Relaxed structures: P63/mmc Os(0001) on Fd-3m Ge(111)

7 cells of Os(0001) on 3 of Ge(111), with [1-540] along [1-21]; the film is strained by −4.0% and −4.0% in the plane and +1.8% along its normal. The learned potential PET-MAD placed the film on the substrate, for up to three pairs of terminations. DFT then relaxed up to 6 Å on each side of the interface, with the rest of the substrate held and the rest of the film rigid, and the same atoms of each slab alone.

The interface (Ge42H3Os42), relaxed in r2SCAN+rVV10:
87
Lattice="0 6.9296 0 -6.0012 -3.4648 0 0 0 50.4" pbc="T T F"
H -5.991 1.156 7.57
H -1.99 1.156 7.57
H -3.99 4.621 7.57
Ge -5.992 1.157 9.112
Ge -1.992 1.157 9.112
Ge -3.992 4.622 9.112
Ge -5.993 -1.153 9.891
Ge -3.993 2.312 9.891
Ge -1.992 5.776 9.891
Ge -5.994 -1.154 12.336
Ge -3.993 2.311 12.336
Ge -1.993 5.775 12.336
Ge -3.994 0.001 13.158
Ge -5.994 3.465 13.158
Ge -1.993 3.465 13.158
Ge -4.001 0 15.607
Ge 0 0 15.607
Ge -2 3.465 15.607
Ge -4.001 -2.31 16.424
Ge -2 1.155 16.424
Ge 0 4.62 16.424
Ge -4.001 -2.31 18.874
Ge -2 1.155 18.874
Ge 0 4.62 18.874
Ge -2 -1.155 19.691
Ge -4.001 2.31 19.691
Ge 0 2.31 19.691
Ge -2 -1.155 22.141
Ge -4.001 2.31 22.141
Ge 0 2.31 22.141
Ge -4.001 0 22.957
Ge 0 0 22.957
Ge -2 3.465 22.957
Ge -4.006 0.003 25.407
Ge -2.019 3.46 25.406
Ge -0.004 6.919 25.408
Ge -4.017 -2.296 26.224
Ge -1.991 1.148 26.223
Ge -0.022 4.599 26.222
Ge -2.013 1.137 28.687
Ge -3.999 4.62 28.691
Ge -0.023 4.617 28.688
Ge -4.014 2.303 29.493
Ge -2.01 -1.159 29.693
Ge -0.015 2.302 29.716
Os -5.744 0.321 31.949
Os -4.899 -2.145 31.95
Os -3.174 -0.168 31.976
Os -1.456 1.822 31.95
Os -4.034 2.309 31.959
Os -2.32 4.292 31.971
Os -0.608 6.267 31.971
Os -3.459 -1.652 34.093
Os -1.75 0.328 34.093
Os -4.318 0.824 34.116
Os -0.032 2.309 34.057
Os -2.605 2.806 34.115
Os -5.178 3.299 34.117
Os -0.889 4.788 34.091
Os -4.893 -2.144 36.276
Os -3.176 -0.166 36.285
Os -5.75 0.326 36.276
Os -1.459 1.815 36.275
Os -4.034 2.309 36.288
Os -2.319 4.289 36.285
Os -0.605 6.268 36.285
Os -3.46 -1.652 38.523
Os -1.746 0.327 38.523
Os -4.318 0.822 38.523
Os -0.031 2.307 38.523
Os -2.603 2.802 38.523
Os -5.175 3.297 38.523
Os -0.888 4.782 38.523
Os -4.887 -2.148 40.743
Os -3.173 -0.168 40.743
Os -5.745 0.327 40.743
Os -1.458 1.812 40.743
Os -4.03 2.307 40.743
Os -2.316 4.287 40.743
Os -0.601 6.267 40.743
Os -3.458 -1.651 42.877
Os -1.744 0.329 42.877
Os -4.315 0.824 42.877
Os -0.029 2.309 42.877
Os -2.601 2.804 42.877
Os -5.173 3.299 42.877
Os -0.886 4.784 42.877

The strained slab of P63/mmc Os(0001) alone (Os42), relaxed in r2SCAN+rVV10:
42
Lattice="0 6.9296 0 -6.0012 -3.4648 0 0 0 24" pbc="T T F"
Os -4.896 -2.147 6.541
Os -3.182 -0.168 6.541
Os -5.753 0.327 6.541
Os -1.467 1.812 6.541
Os -4.039 2.307 6.541
Os -2.324 4.287 6.541
Os -0.61 6.267 6.541
Os -3.465 -1.653 8.666
Os -1.75 0.326 8.666
Os -4.322 0.821 8.666
Os -0.035 2.306 8.666
Os -2.607 2.801 8.666
Os -5.179 3.296 8.666
Os -0.893 4.781 8.666
Os -4.896 -2.151 10.854
Os -3.181 -0.171 10.854
Os -5.753 0.324 10.854
Os -1.466 1.809 10.854
Os -4.038 2.304 10.854
Os -2.324 4.284 10.854
Os -0.609 6.264 10.854
Os -3.464 -1.656 13.093
Os -1.75 0.324 13.093
Os -4.322 0.819 13.093
Os -0.035 2.304 13.093
Os -2.607 2.799 13.093
Os -5.179 3.294 13.093
Os -0.892 4.779 13.093
Os -4.892 -2.151 15.313
Os -3.177 -0.171 15.313
Os -5.749 0.324 15.313
Os -1.462 1.809 15.313
Os -4.034 2.304 15.313
Os -2.32 4.284 15.313
Os -0.605 6.263 15.313
Os -3.462 -1.654 17.447
Os -1.748 0.325 17.447
Os -4.32 0.82 17.447
Os -0.033 2.305 17.447
Os -2.605 2.8 17.447
Os -5.177 3.295 17.447
Os -0.89 4.78 17.447
